Relaxed structures from a DFT study of these cases:
- bis(ethylbenzene)molybdenum adsorbed on a full inhibitor layer of pyridine (bound by pyridine → C5H4N* + ½ H2; 4.5 per nm²) on bare TiN(100)
- the reaction Mo(PhEt)2 → C16H19Mo* + H* (by C-H scission, on the surface's metal atoms; Mo(PhEt)2 = bis(ethylbenzene)molybdenum) at a full inhibitor layer of pyridine (bound by pyridine → C5H4N* + ½ H2; 4.5 per nm²) on bare TiN(100)
- the reaction [C5H4N]* + Mo(PhEt)2 → [C5H4N]Mo(PhEt)* + PhEt (Mo(PhEt)2 = bis(ethylbenzene)molybdenum) at a full inhibitor layer of pyridine (bound by pyridine → C5H4N* + ½ H2; 4.5 per nm²) on bare TiN(100)
- the reaction Mo(PhEt)2 → Mo(PhEt)* + PhEt* (Mo(PhEt)2 = bis(ethylbenzene)molybdenum) at a full inhibitor layer of pyridine (bound by pyridine → C5H4N* + ½ H2; 4.5 per nm²) on bare TiN(100)
- bis(ethylbenzene)molybdenum adsorbed on a full inhibitor layer of pyridine (bound by pyridine → C5H4N* + ½ H2; 4.5 per nm²), less one molecule per cell, on bare TiN(100)
- the reaction Mo(PhEt)2 → C16H19Mo* + H* (by C-H scission, on the surface's metal atoms; Mo(PhEt)2 = bis(ethylbenzene)molybdenum) at a full inhibitor layer of pyridine (bound by pyridine → C5H4N* + ½ H2; 4.5 per nm²), less one molecule per cell, on bare TiN(100)
- the reaction [C5H4N]* + Mo(PhEt)2 → [C5H4N]Mo(PhEt)* + PhEt (Mo(PhEt)2 = bis(ethylbenzene)molybdenum) at a full inhibitor layer of pyridine (bound by pyridine → C5H4N* + ½ H2; 4.5 per nm²), less one molecule per cell, on bare TiN(100)
- the reaction Mo(PhEt)2 → Mo(PhEt)* + PhEt* (Mo(PhEt)2 = bis(ethylbenzene)molybdenum) at a full inhibitor layer of pyridine (bound by pyridine → C5H4N* + ½ H2; 4.5 per nm²), less one molecule per cell, on bare TiN(100)

They can include metastable forms and reference structures, such as a clean host or a free molecule. Learned potentials proposed many of the starting structures, and made any amorphous part.

A slab (C51H48MoN87Ti80), relaxed in r2SCAN+rVV10 with the first 80 atoms held:
267
Lattice="13.3585 0 0 0 13.3585 0 0 0 32.5" pbc="T T F"
N 0 0 6
N 6.679 0 6
Ti 4.676 0.668 6
Ti 11.355 0.668 6
N 2.672 1.336 6
N 9.351 1.336 6
Ti 0.668 2.004 6
Ti 7.347 2.004 6
N 5.343 2.672 6
N 12.023 2.672 6
Ti 3.34 3.34 6
Ti 10.019 3.34 6
N 1.336 4.008 6
N 8.015 4.008 6
Ti 6.011 4.676 6
Ti 12.691 4.676 6
N 4.008 5.343 6
N 10.687 5.343 6
Ti 2.004 6.011 6
Ti 8.683 6.011 6
N 0 6.679 6
N 6.679 6.679 6
Ti 4.676 7.347 6
Ti 11.355 7.347 6
N 2.672 8.015 6
N 9.351 8.015 6
Ti 0.668 8.683 6
Ti 7.347 8.683 6
N 5.343 9.351 6
N 12.023 9.351 6
Ti 3.34 10.019 6
Ti 10.019 10.019 6
N 1.336 10.687 6
N 8.015 10.687 6
Ti 6.011 11.355 6
Ti 12.691 11.355 6
N 4.008 12.023 6
N 10.687 12.023 6
Ti 2.004 12.691 6
Ti 8.683 12.691 6
Ti 0 0 8.112
Ti 6.679 0 8.112
N 4.676 0.668 8.112
N 11.355 0.668 8.112
Ti 2.672 1.336 8.112
Ti 9.351 1.336 8.112
N 0.668 2.004 8.112
N 7.347 2.004 8.112
Ti 5.343 2.672 8.112
Ti 12.023 2.672 8.112
N 3.34 3.34 8.112
N 10.019 3.34 8.112
Ti 1.336 4.008 8.112
Ti 8.015 4.008 8.112
N 6.011 4.676 8.112
N 12.691 4.676 8.112
Ti 4.008 5.343 8.112
Ti 10.687 5.343 8.112
N 2.004 6.011 8.112
N 8.683 6.011 8.112
Ti 0 6.679 8.112
Ti 6.679 6.679 8.112
N 4.676 7.347 8.112
N 11.355 7.347 8.112
Ti 2.672 8.015 8.112
Ti 9.351 8.015 8.112
N 0.668 8.683 8.112
N 7.347 8.683 8.112
Ti 5.343 9.351 8.112
Ti 12.023 9.351 8.112
N 3.34 10.019 8.112
N 10.019 10.019 8.112
Ti 1.336 10.687 8.112
Ti 8.015 10.687 8.112
N 6.011 11.355 8.112
N 12.691 11.355 8.112
Ti 4.008 12.023 8.112
Ti 10.687 12.023 8.112
N 2.004 12.691 8.112
N 8.683 12.691 8.112
Ti 4.681 0.658 10.238
Ti 11.37 0.673 10.228
Ti 7.329 2.003 10.228
N 12.027 2.678 10.25
Ti 10.025 3.349 10.235
N 8.023 4.012 10.242
Ti 6.029 4.668 10.228
Ti 12.717 4.671 10.228
N 10.687 5.348 10.248
Ti 1.98 6.009 10.236
Ti 8.657 6.036 10.223
N 6.67 6.676 10.246
N 13.354 6.677 10.241
Ti 4.675 7.338 10.238
Ti 11.354 7.346 10.234
N 2.677 8.007 10.245
Ti 0.681 8.647 10.205
Ti 7.353 8.679 10.243
N 12.015 9.354 10.238
Ti 3.345 10.014 10.231
Ti 9.986 10.043 10.223
N 1.334 10.69 10.233
Ti 6.026 11.374 10.249
Ti 12.667 11.376 10.215
N 10.681 12.033 10.245
Ti 2.008 12.727 10.232
Ti 8.681 12.672 10.241
N 6.685 0.001 10.255
N 13.357 0.001 10.253
N 2.673 1.333 10.259
N 9.351 1.336 10.252
Ti 0.659 1.993 10.255
N 5.337 2.668 10.252
Ti 3.328 3.304 10.258
N 1.34 3.995 10.262
N 4.001 5.329 10.258
N 9.353 8.026 10.25
N 5.345 9.352 10.258
N 8.004 10.684 10.261
N 4.009 12.018 10.252
N 4.689 0.661 12.237
Ti 9.359 1.348 12.239
Ti 3.998 5.331 12.245
Ti 10.693 5.358 12.235
N 0.647 8.724 12.24
Ti 12.019 9.351 12.215
Ti 1.342 10.683 12.204
N 11.342 0.706 12.295
N 0.686 1.963 12.321
N 7.393 2.041 12.262
Ti 8.032 4.027 12.349
N 5.984 4.645 12.292
N 12.678 4.719 12.279
N 2.014 5.979 12.318
N 8.72 6.042 12.268
N 7.307 8.648 12.29
Ti 5.329 9.341 12.251
N 10.046 10.043 12.291
N 12.707 11.316 12.268
N 1.963 12.661 12.295
Ti 6.693 0.009 12.431
Ti 2.681 1.309 12.448
Ti 5.347 2.664 12.369
Ti 12.019 2.684 12.419
N 3.339 3.33 12.447
N 10.024 3.354 12.413
Ti 1.329 3.988 12.387
Ti 0.008 6.691 12.406
Ti 6.662 6.66 12.42
N 4.668 7.332 12.417
N 11.353 7.357 12.409
Ti 2.666 8.002 12.353
Ti 9.354 8.036 12.364
N 3.328 10.015 12.401
Ti 7.993 10.676 12.44
N 6.009 11.347 12.43
Ti 4.003 12.008 12.362
Ti 10.676 12.021 12.414
N 8.684 12.7 12.417
Ti 13.33 13.34 12.38
N 5.796 2.062 14.427
N 7.826 4.754 14.412
C 0.666 7.272 14.443
N 1.912 7.844 14.415
N 9.065 8.725 14.444
N 3.68 12.63 14.421
C 3.134 0.527 14.488
C 6.507 0.888 14.451
C 12.728 3.103 14.464
N 0.589 3.732 14.463
C 7.08 5.908 14.463
C 8.265 9.842 14.478
C 11.419 12.323 14.456
N 12.648 12.926 14.455
H 3.385 8.942 15.35
H 8.989 3.346 15.368
H 5.03 3.697 15.422
H 10.128 7.272 15.444
H 4.47 10.974 15.361
H 0.898 0.288 15.513
C 5.603 2.78 15.537
C 8.399 4.248 15.507
H 2.093 4.688 15.507
C 2.39 8.52 15.467
C 4.023 11.952 15.521
C 1.139 4.174 15.6
C 13.285 7.396 15.626
C 9.503 8.152 15.567
C 13.3 13.153 15.599
C 7.095 0.517 15.666
H 11.162 2.352 15.723
C 12.105 2.889 15.698
C 6.833 6.457 15.723
H 12.309 6.925 15.682
C 7.787 10.244 15.732
H 9.899 11.48 15.702
C 10.87 11.957 15.688
H 7.725 12.993 15.692
C 2.992 1.088 15.764
H 6.227 7.356 15.798
H 7.078 11.064 15.782
H 2.587 2.091 15.85
C 1.657 8.722 16.622
C 0.393 8.143 16.7
C 6.905 1.263 16.822
C 6.121 2.408 16.764
C 0.533 4.007 16.835
C 8.241 4.819 16.76
C 9.159 8.614 16.827
C 3.851 12.462 16.795
C 12.797 12.786 16.837
C 3.337 0.391 16.912
C 12.675 3.336 16.884
C 7.412 5.927 16.873
C 8.24 9.651 16.907
C 11.552 12.173 16.88
H 4.519 4.96 17.269
H 4.073 7.833 17.418
H 2.072 9.315 17.427
H 5.952 3.03 17.632
H 8.732 4.381 17.621
H 13.132 8.288 17.58
H 1.004 4.396 17.728
H 2.991 5.674 17.73
H 9.551 8.125 17.71
H 4.137 11.878 17.661
H 0.018 12.985 17.73
H 7.37 0.961 17.756
H 12.178 3.169 17.835
H 7.236 6.391 17.837
H 11.116 11.865 17.826
H 3.215 0.845 17.891
H 7.889 9.999 17.874
C 3.913 5.245 18.139
C 4.649 7.647 18.317
H 3.006 3.3 18.373
H 5.351 9.694 18.488
C 4.646 6.34 18.869
H 1.024 6.595 18.86
C 5.372 8.701 18.925
C 3.593 4.007 18.962
H 4.496 3.485 19.285
H 1.333 9.077 19.485
H 12.083 6.032 19.592
H 3.024 4.269 19.857
C 0.833 6.437 19.926
H 12.435 7.713 20.012
H 1.087 5.396 20.142
C 5.396 6.108 20.054
C 6.116 8.456 20.106
C 12.709 6.675 20.215
C 1.863 8.709 20.356
H 5.398 5.126 20.51
Mo 3.96 7.822 20.485
H 6.659 9.261 20.587
C 6.13 7.155 20.665
C 1.731 7.342 20.722
H 2.761 10.631 20.814
C 2.667 9.593 21.114
H 12.476 6.473 21.262
H 6.683 6.964 21.577
C 2.418 6.882 21.876
H 2.329 5.841 22.167
C 3.359 9.117 22.254
C 3.231 7.758 22.638
H 3.99 9.786 22.826
H 3.759 7.388 23.508

A slab (C51H48MoN87Ti80), relaxed in r2SCAN+rVV10 with the first 80 atoms held:
267
Lattice="13.3585 0 0 0 13.3585 0 0 0 32.5" pbc="T T F"
N 0 0 6
N 6.679 0 6
Ti 4.676 0.668 6
Ti 11.355 0.668 6
N 2.672 1.336 6
N 9.351 1.336 6
Ti 0.668 2.004 6
Ti 7.347 2.004 6
N 5.343 2.672 6
N 12.023 2.672 6
Ti 3.34 3.34 6
Ti 10.019 3.34 6
N 1.336 4.008 6
N 8.015 4.008 6
Ti 6.011 4.676 6
Ti 12.691 4.676 6
N 4.008 5.343 6
N 10.687 5.343 6
Ti 2.004 6.011 6
Ti 8.683 6.011 6
N 0 6.679 6
N 6.679 6.679 6
Ti 4.676 7.347 6
Ti 11.355 7.347 6
N 2.672 8.015 6
N 9.351 8.015 6
Ti 0.668 8.683 6
Ti 7.347 8.683 6
N 5.343 9.351 6
N 12.023 9.351 6
Ti 3.34 10.019 6
Ti 10.019 10.019 6
N 1.336 10.687 6
N 8.015 10.687 6
Ti 6.011 11.355 6
Ti 12.691 11.355 6
N 4.008 12.023 6
N 10.687 12.023 6
Ti 2.004 12.691 6
Ti 8.683 12.691 6
Ti 0 0 8.112
Ti 6.679 0 8.112
N 4.676 0.668 8.112
N 11.355 0.668 8.112
Ti 2.672 1.336 8.112
Ti 9.351 1.336 8.112
N 0.668 2.004 8.112
N 7.347 2.004 8.112
Ti 5.343 2.672 8.112
Ti 12.023 2.672 8.112
N 3.34 3.34 8.112
N 10.019 3.34 8.112
Ti 1.336 4.008 8.112
Ti 8.015 4.008 8.112
N 6.011 4.676 8.112
N 12.691 4.676 8.112
Ti 4.008 5.343 8.112
Ti 10.687 5.343 8.112
N 2.004 6.011 8.112
N 8.683 6.011 8.112
Ti 0 6.679 8.112
Ti 6.679 6.679 8.112
N 4.676 7.347 8.112
N 11.355 7.347 8.112
Ti 2.672 8.015 8.112
Ti 9.351 8.015 8.112
N 0.668 8.683 8.112
N 7.347 8.683 8.112
Ti 5.343 9.351 8.112
Ti 12.023 9.351 8.112
N 3.34 10.019 8.112
N 10.019 10.019 8.112
Ti 1.336 10.687 8.112
Ti 8.015 10.687 8.112
N 6.011 11.355 8.112
N 12.691 11.355 8.112
Ti 4.008 12.023 8.112
Ti 10.687 12.023 8.112
N 2.004 12.691 8.112
N 8.683 12.691 8.112
Ti 4.682 0.658 10.239
Ti 11.37 0.673 10.23
Ti 7.33 2.003 10.23
Ti 10.024 3.348 10.236
N 8.022 4.012 10.245
Ti 6.03 4.668 10.228
Ti 12.717 4.669 10.226
N 10.687 5.347 10.247
Ti 1.981 6.009 10.235
Ti 8.656 6.034 10.221
N 6.67 6.676 10.244
N 13.354 6.676 10.236
Ti 4.674 7.339 10.238
Ti 11.354 7.345 10.231
N 2.677 8.007 10.248
N 9.353 8.026 10.245
Ti 0.682 8.648 10.205
Ti 7.352 8.68 10.241
N 12.016 9.354 10.237
Ti 3.345 10.013 10.231
Ti 9.986 10.045 10.223
N 1.334 10.69 10.233
Ti 12.667 11.377 10.215
N 10.681 12.034 10.246
Ti 2.008 12.727 10.231
Ti 8.681 12.673 10.245
N 6.685 0.001 10.258
N 13.357 0.001 10.252
N 2.674 1.332 10.26
N 9.351 1.336 10.254
Ti 0.659 1.992 10.255
N 5.338 2.669 10.252
N 12.027 2.678 10.252
Ti 3.329 3.304 10.257
N 1.341 3.995 10.26
N 4.002 5.33 10.257
N 5.345 9.353 10.258
N 8.004 10.685 10.265
Ti 6.027 11.374 10.251
N 4.009 12.018 10.251
N 4.69 0.661 12.238
Ti 9.36 1.35 12.242
Ti 3.999 5.333 12.244
Ti 10.691 5.356 12.233
N 0.647 8.723 12.241
Ti 12.02 9.35 12.213
Ti 1.342 10.683 12.204
N 11.343 0.708 12.296
N 0.687 1.963 12.321
N 7.392 2.041 12.267
N 5.984 4.648 12.293
N 12.679 4.716 12.279
N 2.015 5.978 12.312
N 8.719 6.041 12.269
N 7.307 8.65 12.29
Ti 5.327 9.341 12.252
N 10.047 10.043 12.289
N 12.706 11.316 12.268
N 1.963 12.661 12.294
Ti 6.692 0.012 12.438
Ti 5.347 2.667 12.37
Ti 12.023 2.687 12.425
N 3.34 3.33 12.446
N 10.025 3.354 12.417
Ti 1.333 3.986 12.384
Ti 8.029 4.032 12.355
Ti 0.003 6.685 12.393
Ti 6.662 6.665 12.413
N 4.667 7.333 12.416
N 11.353 7.355 12.402
Ti 2.66 8.005 12.359
Ti 9.356 8.03 12.352
N 3.326 10.014 12.404
N 6.01 11.346 12.433
Ti 4.004 12.006 12.359
Ti 10.676 12.022 12.417
N 8.684 12.7 12.422
Ti 13.332 13.341 12.379
Ti 2.685 1.307 12.451
Ti 7.994 10.67 12.451
N 5.783 2.073 14.431
N 7.805 4.771 14.428
C 0.648 7.223 14.424
N 1.885 7.815 14.428
N 9.092 8.694 14.42
N 3.672 12.61 14.415
C 3.137 0.511 14.49
C 6.484 0.893 14.459
C 12.749 3.109 14.472
N 0.615 3.731 14.458
C 7.072 5.934 14.458
C 8.303 9.817 14.493
C 11.422 12.334 14.458
N 12.656 12.928 14.453
H 4.41 10.923 15.341
H 8.923 3.353 15.424
H 4.999 3.701 15.429
H 10.183 7.219 15.353
H 3.336 8.875 15.436
H 0.913 0.278 15.505
C 5.564 2.778 15.544
C 8.345 4.266 15.541
H 2.146 4.663 15.484
C 9.577 8.105 15.515
C 2.348 8.432 15.523
C 3.976 11.906 15.51
C 1.19 4.154 15.589
H 12.297 6.764 15.629
C 13.261 7.261 15.606
C 13.312 13.15 15.595
C 7.037 0.504 15.684
C 12.146 2.892 15.716
C 6.817 6.505 15.707
H 9.895 11.519 15.71
C 10.871 11.983 15.692
H 7.661 12.976 15.716
C 2.988 1.056 15.771
H 11.196 2.367 15.754
H 6.225 7.416 15.759
C 7.894 10.214 15.772
H 2.6 2.064 15.868
H 7.193 11.037 15.865
C 0.353 7.944 16.726
C 1.608 8.546 16.688
C 6.816 1.234 16.846
C 6.042 2.385 16.782
C 0.61 3.974 16.834
C 8.168 4.849 16.786
C 9.31 8.569 16.792
C 3.78 12.393 16.789
C 12.811 12.788 16.835
C 3.293 0.332 16.915
C 12.745 3.317 16.897
C 7.363 5.977 16.872
C 8.414 9.62 16.92
C 11.559 12.192 16.883
H 4.631 5.517 17.425
H 4.211 8.493 17.528
H 2.014 9.086 17.534
H 13.09 8.018 17.613
H 4.021 11.778 17.649
H 5.839 2.99 17.655
H 1.105 4.348 17.722
H 8.63 4.406 17.66
H 9.747 8.079 17.653
H 0.037 12.985 17.726
H 7.246 0.912 17.79
H 7.176 6.455 17.83
H 11.12 11.892 17.83
H 3.155 0.777 17.897
H 12.264 3.142 17.854
H 8.133 9.977 17.904
H 5.808 10.32 18.094
H 3.506 4.364 18.156
C 4.189 5.191 18.369
H 2.681 6.73 18.408
C 4.704 8.497 18.493
C 5.613 9.533 18.813
H 4.999 4.809 18.996
H 1.554 10.635 19.021
C 3.467 6.347 19.063
C 4.407 7.464 19.421
H 0.943 8.077 19.428
H 3.221 12.358 19.695
H 12.542 9.816 19.843
H 2.979 5.989 19.975
C 2.069 10.54 19.973
C 6.27 9.534 20.07
H 11.944 8.205 20.254
H 6.962 10.328 20.325
C 0.741 8.425 20.444
C 3.012 11.525 20.355
C 12.674 8.972 20.524
Mo 4.033 9.478 20.455
C 5.079 7.474 20.675
C 1.772 9.446 20.832
C 6.01 8.492 20.994
H 0.845 7.552 21.094
H 4.861 6.696 21.4
H 12.444 9.319 21.533
C 3.686 11.421 21.595
H 4.425 12.161 21.875
H 6.503 8.49 21.96
C 2.444 9.364 22.08
C 3.401 10.337 22.461
H 2.238 8.526 22.737
H 3.919 10.246 23.408

A slab (C51H48MoN87Ti80), relaxed in r2SCAN+rVV10 with the first 80 atoms held:
267
Lattice="13.3585 0 0 0 13.3585 0 0 0 32.5" pbc="T T F"
N 0 0 6
N 6.679 0 6
Ti 4.676 0.668 6
Ti 11.355 0.668 6
N 2.672 1.336 6
N 9.351 1.336 6
Ti 0.668 2.004 6
Ti 7.347 2.004 6
N 5.343 2.672 6
N 12.023 2.672 6
Ti 3.34 3.34 6
Ti 10.019 3.34 6
N 1.336 4.008 6
N 8.015 4.008 6
Ti 6.011 4.676 6
Ti 12.691 4.676 6
N 4.008 5.343 6
N 10.687 5.343 6
Ti 2.004 6.011 6
Ti 8.683 6.011 6
N 0 6.679 6
N 6.679 6.679 6
Ti 4.676 7.347 6
Ti 11.355 7.347 6
N 2.672 8.015 6
N 9.351 8.015 6
Ti 0.668 8.683 6
Ti 7.347 8.683 6
N 5.343 9.351 6
N 12.023 9.351 6
Ti 3.34 10.019 6
Ti 10.019 10.019 6
N 1.336 10.687 6
N 8.015 10.687 6
Ti 6.011 11.355 6
Ti 12.691 11.355 6
N 4.008 12.023 6
N 10.687 12.023 6
Ti 2.004 12.691 6
Ti 8.683 12.691 6
Ti 0 0 8.112
Ti 6.679 0 8.112
N 4.676 0.668 8.112
N 11.355 0.668 8.112
Ti 2.672 1.336 8.112
Ti 9.351 1.336 8.112
N 0.668 2.004 8.112
N 7.347 2.004 8.112
Ti 5.343 2.672 8.112
Ti 12.023 2.672 8.112
N 3.34 3.34 8.112
N 10.019 3.34 8.112
Ti 1.336 4.008 8.112
Ti 8.015 4.008 8.112
N 6.011 4.676 8.112
N 12.691 4.676 8.112
Ti 4.008 5.343 8.112
Ti 10.687 5.343 8.112
N 2.004 6.011 8.112
N 8.683 6.011 8.112
Ti 0 6.679 8.112
Ti 6.679 6.679 8.112
N 4.676 7.347 8.112
N 11.355 7.347 8.112
Ti 2.672 8.015 8.112
Ti 9.351 8.015 8.112
N 0.668 8.683 8.112
N 7.347 8.683 8.112
Ti 5.343 9.351 8.112
Ti 12.023 9.351 8.112
N 3.34 10.019 8.112
N 10.019 10.019 8.112
Ti 1.336 10.687 8.112
Ti 8.015 10.687 8.112
N 6.011 11.355 8.112
N 12.691 11.355 8.112
Ti 4.008 12.023 8.112
Ti 10.687 12.023 8.112
N 2.004 12.691 8.112
N 8.683 12.691 8.112
Ti 4.665 0.677 10.231
N 5.35 2.67 10.249
N 1.335 3.998 10.247
Ti 6.033 4.663 10.228
Ti 12.705 4.669 10.229
N 4.002 5.335 10.24
Ti 1.974 6.013 10.228
Ti 8.66 6.018 10.232
N 6.671 6.674 10.227
N 13.352 6.677 10.238
Ti 4.673 7.349 10.228
Ti 11.356 7.345 10.231
N 2.676 8.011 10.242
N 9.353 8.019 10.241
Ti 0.68 8.649 10.201
Ti 7.354 8.676 10.224
N 5.343 9.352 10.25
N 12.016 9.353 10.232
Ti 3.343 10.021 10.23
Ti 9.983 10.039 10.219
N 1.335 10.691 10.226
Ti 6.02 11.352 10.242
Ti 12.669 11.381 10.206
N 4.012 12.024 10.25
N 10.687 12.033 10.246
Ti 2.017 12.725 10.232
Ti 8.713 12.703 10.239
N 6.686 0.003 10.25
N 13.35 0.005 10.265
Ti 11.336 0.69 10.255
N 2.67 1.335 10.255
N 9.35 1.337 10.266
Ti 0.657 1.99 10.256
Ti 7.371 2.018 10.268
N 12.025 2.677 10.273
Ti 3.328 3.309 10.252
Ti 10.012 3.312 10.259
N 8.024 4.01 10.276
N 10.682 5.336 10.257
N 8.008 10.692 10.251
Ti 3.996 5.344 12.216
Ti 10.697 5.365 12.24
N 0.652 8.727 12.244
Ti 12.016 9.346 12.209
Ti 5.326 9.355 12.243
Ti 1.349 10.679 12.197
N 12.719 11.305 12.21
Ti 6.688 13.343 12.236
N 4.716 0.674 12.277
N 11.361 0.682 12.319
N 0.68 1.968 12.333
Ti 5.345 2.681 12.349
N 5.982 4.664 12.277
N 12.68 4.724 12.275
N 2.015 5.986 12.305
N 8.711 6.037 12.294
Ti 9.353 8.023 12.344
N 7.305 8.656 12.268
N 10.045 10.035 12.281
N 1.966 12.663 12.298
Ti 2.681 1.317 12.427
N 7.358 1.996 12.397
N 3.334 3.344 12.401
N 10.028 3.366 12.423
Ti 1.34 3.994 12.36
Ti 8.024 4.053 12.402
Ti 0.007 6.706 12.407
Ti 6.648 6.687 12.372
N 4.662 7.344 12.4
N 11.354 7.357 12.409
Ti 2.668 8.009 12.352
N 3.331 10.021 12.403
Ti 8.003 10.664 12.421
N 6.01 11.352 12.414
Ti 4.005 12.022 12.36
Ti 10.678 12.014 12.399
N 8.682 12.677 12.399
Ti 13.342 13.339 12.386
Ti 12.039 2.697 12.466
Ti 9.331 1.316 12.564
N 0.701 3.805 14.419
C 6.925 6.062 14.429
C 0.69 7.249 14.449
N 1.957 7.78 14.428
N 9.022 8.667 14.404
C 8.271 9.818 14.447
C 11.578 11.949 14.4
N 3.692 12.691 14.44
C 3.083 0.565 14.475
C 12.808 3.249 14.524
N 7.671 4.918 14.546
N 12.773 12.61 14.451
N 5.365 2.742 14.589
H 10.697 1.236 14.73
C 9.602 1.304 14.725
H 4.409 4.568 14.668
H 6.366 0.948 14.751
H 9.38 2.355 14.933
C 5.895 1.746 15.312
C 4.8 3.751 15.263
H 2.316 4.75 15.277
H 10.028 7.155 15.383
H 3.557 8.607 15.435
H 10.341 10.516 15.397
H 4.432 11.044 15.44
C 11.291 11.027 15.417
C 0.282 12.356 15.44
H 1.202 12.913 15.41
C 1.353 4.293 15.478
H 5.883 7.604 15.489
C 9.415 8.043 15.518
C 2.551 8.21 15.548
C 6.488 6.708 15.59
C 3.952 12.011 15.565
C 2.763 1.089 15.734
H 12.384 6.801 15.723
C 0.027 7.218 15.68
C 7.801 10.225 15.701
H 9.4 12.759 15.739
H 2.268 2.051 15.79
C 12.235 3.249 15.802
H 8.676 3.622 15.806
C 8.053 4.507 15.763
H 7.164 11.104 15.761
C 9.1 0.439 15.887
H 11.24 2.847 15.935
H 8.012 0.446 15.962
C 12.208 10.729 16.416
C 0.057 11.414 16.431
C 4.718 3.798 16.643
C 5.862 1.712 16.694
C 0.831 4.261 16.757
C 6.858 6.26 16.848
C 0.629 7.678 16.844
C 1.927 8.175 16.784
C 9.03 8.467 16.778
C 3.627 12.496 16.821
C 3.024 0.388 16.903
C 12.913 3.743 16.912
C 7.685 5.148 16.935
C 8.156 9.543 16.859
H 11.479 13.103 17.038
H 4.251 4.651 17.118
H 6.301 0.873 17.219
C 9.696 0.958 17.178
H 11.982 9.972 17.16
H 0.822 11.225 17.173
C 5.258 2.755 17.379
C 10.99 0.539 17.585
H 8.084 2.325 17.645
H 1.392 4.675 17.585
H 6.531 6.779 17.745
H 9.353 7.923 17.656
H 2.442 8.541 17.664
H 3.845 11.907 17.703
H 0.099 7.642 17.791
H 7.753 9.842 17.818
H 2.752 0.806 17.868
C 9.075 1.993 17.926
H 12.437 3.728 17.886
H 8.034 4.765 17.885
H 6.923 11.813 18.028
H 5.216 2.756 18.462
C 11.66 1.155 18.667
H 12.652 0.817 18.948
H 9.15 10.81 18.9
C 9.733 2.618 19.017
H 5.041 10.56 19.087
C 6.67 12.017 19.073
H 6.02 12.897 19.069
C 11.034 2.198 19.391
Mo 9.675 0.392 19.46
H 9.237 3.405 19.575
H 6.564 9.95 19.741
C 5.919 10.829 19.68
C 9.103 11.566 19.673
C 7.92 12.332 19.848
H 11.538 2.661 20.232
H 11.158 11.238 20.298
C 10.255 11.814 20.462
H 5.589 11.06 20.695
C 7.909 13.353 20.838
H 7.013 0.591 20.978
C 10.224 12.827 21.454
C 9.051 0.237 21.641
H 11.109 13.036 22.044
H 9.035 1.029 22.381
